Relaxed structures from a DFT study of AlH(CH3)2F adsorbed on Al-terminated Al3Ti(110)

They can include metastable forms and reference structures, such as a clean host or a free molecule. Learned potentials proposed many of the starting structures, and made any amorphous part.

A slab (Al67C2FH7Ti18), relaxed in rev-vdW-DF2 with the first 48 atoms held:
95
Lattice="10.842 0 0 -2.7105 12.9145 0 0 0 27.5" pbc="T T F"
Al 1.355 2.152 6
Al 4.066 2.152 6
Al 6.776 2.152 6
Al 9.487 2.152 6
Al -1.355 6.457 6
Al 1.355 6.457 6
Al 4.066 6.457 6
Al 6.776 6.457 6
Al -1.355 10.762 6
Al 1.355 10.762 6
Al 4.066 10.762 6
Al 6.776 10.762 6
Al 0 0 7.355
Ti 2.711 0 7.355
Al 5.421 0 7.355
Ti 8.132 0 7.355
Ti 0 4.305 7.355
Al 2.71 4.305 7.355
Ti 5.421 4.305 7.355
Al 8.132 4.305 7.355
Al 0 8.61 7.355
Ti 2.711 8.61 7.355
Al 5.421 8.61 7.355
Ti 8.131 8.61 7.355
Al 1.355 2.152 8.71
Al 4.066 2.152 8.71
Al 6.776 2.152 8.71
Al 9.487 2.152 8.71
Al -1.355 6.457 8.71
Al 1.355 6.457 8.71
Al 4.066 6.457 8.71
Al 6.776 6.457 8.71
Al -1.355 10.762 8.71
Al 1.355 10.762 8.71
Al 4.066 10.762 8.71
Al 6.776 10.762 8.71
Ti 0 0 10.066
Al 2.711 0 10.066
Ti 5.421 0 10.066
Al 8.132 0 10.066
Al 0 4.305 10.066
Ti 2.71 4.305 10.066
Al 5.421 4.305 10.066
Ti 8.132 4.305 10.066
Ti 0 8.61 10.066
Al 2.711 8.61 10.066
Ti 5.421 8.61 10.066
Al 8.131 8.61 10.066
Al 1.354 2.15 11.408
Al 4.067 2.155 11.412
Al 6.776 2.155 11.411
Al 9.489 2.15 11.408
Al -1.353 6.458 11.383
Al 1.351 6.459 11.383
Al 4.062 6.457 11.402
Al 6.781 6.458 11.408
Al -1.358 10.764 11.408
Al 1.358 10.765 11.407
Al 4.066 10.76 11.408
Al 6.776 10.759 11.409
Ti 2.711 0.003 12.786
Ti 0.001 4.303 12.767
Ti 5.423 4.313 12.759
Ti 2.701 8.607 12.757
Ti 8.14 8.602 12.767
Ti 5.422 12.908 12.787
Al 0.002 8.63 12.945
Al 5.422 0.001 12.974
Al 2.715 4.318 12.977
Al 8.128 4.319 12.975
Al 5.42 8.542 13.001
Al -2.71 12.91 12.967
Al -1.329 6.473 14.014
Al 1.337 6.472 14.015
Al 9.486 2.15 14.063
Al 1.357 2.152 14.062
Al 4.074 2.168 14.065
Al 6.77 2.167 14.065
Al 4.063 10.743 14.059
Al 6.779 10.742 14.059
Al -1.358 10.755 14.064
Al 1.36 10.754 14.062
Al 4.03 6.439 14.157
Al 6.816 6.441 14.173
H 4.045 6.433 15.886
F 6.703 6.455 16.032
H 5.279 9.179 16.787
Al 5.242 6.632 17.116
H 5.2 4.114 17.624
C 5.171 8.511 17.659
H 4.217 8.766 18.147
C 5.143 5.03 18.234
H 5.977 8.767 18.367
H 4.203 4.987 18.805
H 5.968 4.99 18.964

A slab (Al67C2FH7Ti18), relaxed in rev-vdW-DF2 with the first 48 atoms held:
95
Lattice="10.842 0 0 -2.7105 12.9145 0 0 0 27.5" pbc="T T F"
Al 1.355 2.152 6
Al 4.066 2.152 6
Al 6.776 2.152 6
Al 9.487 2.152 6
Al -1.355 6.457 6
Al 1.355 6.457 6
Al 4.066 6.457 6
Al 6.776 6.457 6
Al -1.355 10.762 6
Al 1.355 10.762 6
Al 4.066 10.762 6
Al 6.776 10.762 6
Al 0 0 7.355
Ti 2.711 0 7.355
Al 5.421 0 7.355
Ti 8.132 0 7.355
Ti 0 4.305 7.355
Al 2.71 4.305 7.355
Ti 5.421 4.305 7.355
Al 8.132 4.305 7.355
Al 0 8.61 7.355
Ti 2.711 8.61 7.355
Al 5.421 8.61 7.355
Ti 8.131 8.61 7.355
Al 1.355 2.152 8.71
Al 4.066 2.152 8.71
Al 6.776 2.152 8.71
Al 9.487 2.152 8.71
Al -1.355 6.457 8.71
Al 1.355 6.457 8.71
Al 4.066 6.457 8.71
Al 6.776 6.457 8.71
Al -1.355 10.762 8.71
Al 1.355 10.762 8.71
Al 4.066 10.762 8.71
Al 6.776 10.762 8.71
Ti 0 0 10.066
Al 2.711 0 10.066
Ti 5.421 0 10.066
Al 8.132 0 10.066
Al 0 4.305 10.066
Ti 2.71 4.305 10.066
Al 5.421 4.305 10.066
Ti 8.132 4.305 10.066
Ti 0 8.61 10.066
Al 2.711 8.61 10.066
Ti 5.421 8.61 10.066
Al 8.131 8.61 10.066
Al 1.357 2.155 11.408
Al 4.064 2.154 11.408
Al 6.777 2.15 11.411
Al 9.486 2.15 11.412
Al 1.358 6.455 11.408
Al 4.066 6.46 11.409
Al 6.776 6.46 11.409
Al 9.484 6.454 11.407
Al -1.351 10.761 11.382
Al 1.353 10.761 11.383
Al 4.061 10.762 11.408
Al 6.78 10.762 11.402
Ti 2.71 0.002 12.767
Ti 0 4.303 12.787
Ti 5.42 4.311 12.788
Ti 2.702 8.617 12.767
Ti 8.141 8.612 12.758
Ti 5.419 12.907 12.758
Al -0.002 8.589 12.945
Al 2.71 4.31 12.968
Al 8.131 4.305 12.974
Al 5.422 8.678 13.001
Al 2.714 12.901 12.975
Al 8.127 12.902 12.976
Al -1.336 10.748 14.014
Al 1.329 10.746 14.014
Al 6.782 2.138 14.064
Al 9.479 2.137 14.065
Al 1.354 2.153 14.062
Al 4.066 2.155 14.063
Al 1.358 6.465 14.064
Al 4.064 6.477 14.06
Al 6.779 6.477 14.06
Al 9.482 6.465 14.062
Al 4.026 10.778 14.173
Al 6.812 10.781 14.155
H 6.802 10.789 15.882
F 4.139 10.772 16.03
H 5.593 8.117 16.96
Al 5.602 10.679 17.122
H 8.349 0.311 17.44
C 5.685 8.84 17.788
C 5.696 12.359 18.119
H 6.637 8.629 18.301
H 4.875 8.623 18.503
H 6.635 12.447 18.686
H 4.87 12.453 18.842

A slab (Al67C2FH7Ti18), relaxed in rev-vdW-DF2 with the first 48 atoms held:
95
Lattice="10.842 0 0 -2.7105 12.9145 0 0 0 27.5" pbc="T T F"
Al 1.355 2.152 6
Al 4.066 2.152 6
Al 6.776 2.152 6
Al 9.487 2.152 6
Al -1.355 6.457 6
Al 1.355 6.457 6
Al 4.066 6.457 6
Al 6.776 6.457 6
Al -1.355 10.762 6
Al 1.355 10.762 6
Al 4.066 10.762 6
Al 6.776 10.762 6
Al 0 0 7.355
Ti 2.711 0 7.355
Al 5.421 0 7.355
Ti 8.132 0 7.355
Ti 0 4.305 7.355
Al 2.71 4.305 7.355
Ti 5.421 4.305 7.355
Al 8.132 4.305 7.355
Al 0 8.61 7.355
Ti 2.711 8.61 7.355
Al 5.421 8.61 7.355
Ti 8.131 8.61 7.355
Al 1.355 2.152 8.71
Al 4.066 2.152 8.71
Al 6.776 2.152 8.71
Al 9.487 2.152 8.71
Al -1.355 6.457 8.71
Al 1.355 6.457 8.71
Al 4.066 6.457 8.71
Al 6.776 6.457 8.71
Al -1.355 10.762 8.71
Al 1.355 10.762 8.71
Al 4.066 10.762 8.71
Al 6.776 10.762 8.71
Ti 0 0 10.066
Al 2.711 0 10.066
Ti 5.421 0 10.066
Al 8.132 0 10.066
Al 0 4.305 10.066
Ti 2.71 4.305 10.066
Al 5.421 4.305 10.066
Ti 8.132 4.305 10.066
Ti 0 8.61 10.066
Al 2.711 8.61 10.066
Ti 5.421 8.61 10.066
Al 8.131 8.61 10.066
Al 1.351 2.151 11.383
Al 4.062 2.153 11.402
Al 6.781 2.152 11.408
Al 9.489 2.151 11.383
Al -1.353 6.459 11.408
Al 1.354 6.46 11.408
Al 4.067 6.455 11.411
Al 6.775 6.455 11.412
Al -1.353 10.759 11.408
Al 1.356 10.766 11.408
Al 4.067 10.764 11.409
Al 6.774 10.758 11.408
Ti 2.701 0.002 12.759
Ti 8.14 0.008 12.765
Ti 0 4.307 12.767
Ti 5.423 4.296 12.759
Ti 2.711 8.617 12.787
Ti 8.132 8.606 12.787
Al 8.133 12.894 12.945
Al 5.421 0.068 13
Al 2.715 4.291 12.978
Al 8.128 4.292 12.975
Al 0.001 8.614 12.968
Al 5.421 8.609 12.974
Al 1.336 2.138 14.015
Al 9.513 2.136 14.013
Al 4.072 6.445 14.064
Al 6.769 6.44 14.066
Al -1.354 6.456 14.062
Al 1.358 6.46 14.063
Al -1.352 10.771 14.063
Al 1.353 10.782 14.058
Al 4.069 10.781 14.06
Al 6.773 10.769 14.063
Al 4.029 2.171 14.158
Al 6.815 2.168 14.171
H 4.043 2.177 15.887
F 6.703 2.151 16.029
H 2.558 12.353 16.817
Al 5.244 1.99 17.117
H 5.216 4.515 17.592
C 5.166 0.117 17.681
C 5.151 3.607 18.214
H 1.502 12.787 18.174
H 3.262 12.781 18.39
H 4.208 3.663 18.78
H 5.973 3.651 18.946

A slab (Al67C2FH7Ti18), relaxed in rev-vdW-DF2 with the first 48 atoms held:
95
Lattice="10.842 0 0 -2.7105 12.9145 0 0 0 27.5" pbc="T T F"
Al 1.355 2.152 6
Al 4.066 2.152 6
Al 6.776 2.152 6
Al 9.487 2.152 6
Al -1.355 6.457 6
Al 1.355 6.457 6
Al 4.066 6.457 6
Al 6.776 6.457 6
Al -1.355 10.762 6
Al 1.355 10.762 6
Al 4.066 10.762 6
Al 6.776 10.762 6
Al 0 0 7.355
Ti 2.711 0 7.355
Al 5.421 0 7.355
Ti 8.132 0 7.355
Ti 0 4.305 7.355
Al 2.71 4.305 7.355
Ti 5.421 4.305 7.355
Al 8.132 4.305 7.355
Al 0 8.61 7.355
Ti 2.711 8.61 7.355
Al 5.421 8.61 7.355
Ti 8.131 8.61 7.355
Al 1.355 2.152 8.71
Al 4.066 2.152 8.71
Al 6.776 2.152 8.71
Al 9.487 2.152 8.71
Al -1.355 6.457 8.71
Al 1.355 6.457 8.71
Al 4.066 6.457 8.71
Al 6.776 6.457 8.71
Al -1.355 10.762 8.71
Al 1.355 10.762 8.71
Al 4.066 10.762 8.71
Al 6.776 10.762 8.71
Ti 0 0 10.066
Al 2.711 0 10.066
Ti 5.421 0 10.066
Al 8.132 0 10.066
Al 0 4.305 10.066
Ti 2.71 4.305 10.066
Al 5.421 4.305 10.066
Ti 8.132 4.305 10.066
Ti 0 8.61 10.066
Al 2.711 8.61 10.066
Ti 5.421 8.61 10.066
Al 8.131 8.61 10.066
Al 1.358 2.146 11.396
Al 9.494 2.148 11.394
Al 4.065 2.158 11.403
Al 6.779 2.154 11.412
Al 4.062 6.45 11.405
Al 1.353 6.453 11.407
Al 6.774 6.455 11.41
Al 9.485 6.457 11.411
Al -1.349 10.764 11.438
Al 1.357 10.77 11.361
Al 4.064 10.763 11.406
Al 6.781 10.761 11.395
Ti 8.147 0.002 12.773
Ti 0.005 4.292 12.789
Ti 5.425 4.305 12.782
Ti 2.709 8.597 12.777
Ti 8.112 8.604 12.784
Ti 0.025 12.909 12.847
Al 5.462 0.041 12.895
Al 2.717 4.299 12.97
Al 8.135 4.313 12.964
Al -0.02 8.631 12.989
Al 5.407 8.593 12.961
Al -2.702 12.877 12.951
Al 1.438 10.72 13.943
Al 1.351 2.143 14.046
Al 4.111 2.179 14.046
Al 9.484 2.153 14.034
Al 6.728 10.739 14.035
Al 6.793 2.157 14.074
Al 1.346 6.447 14.059
Al 4.063 6.454 14.06
Al 6.776 6.457 14.064
Al 9.485 6.458 14.067
Al 4.079 10.784 14.052
Al -1.455 10.678 14.181
H 0.489 12.233 14.485
F -1.156 11.253 15.916
Al 2.287 0.078 15.97
H 10.631 0.815 16.469
H 2.112 12.544 16.534
C 0.792 1.06 16.854
H 0.878 2.156 16.919
C 3.932 0.011 17.059
H 4.187 1.011 17.448
H 0.843 0.685 17.895
H 1.054 12.279 17.938
